Relaxed surfaces of MgHo2 (I4/mmm)

Miller indices refer to the conventional cell with roughly a = 3.8 Å, c = 11.8 Å. A slab's termination, or an adsorbate's site, needn't be the most stable one. Unless it was free, the lattice is the bulk crystal's, which may come from another functional.

A (001) slab (6 Ho and 3 Mg atoms, net moment 3 μB), relaxed in r2SCAN+rVV10 with the first 3 atoms held:
9
Lattice="3.5916 0 0 0 3.5916 0 0 0 32.9931" pbc="T T F"
Mg 1.796 1.796 14.259
Ho 0 0 16.373
Ho 1.796 1.796 18.734
Mg 0 0 7.606
Ho 1.796 1.796 9.745
Ho 0 0 12.117
Mg 0 0 20.834
Ho 1.796 1.796 22.918
Ho 0 0 25.203
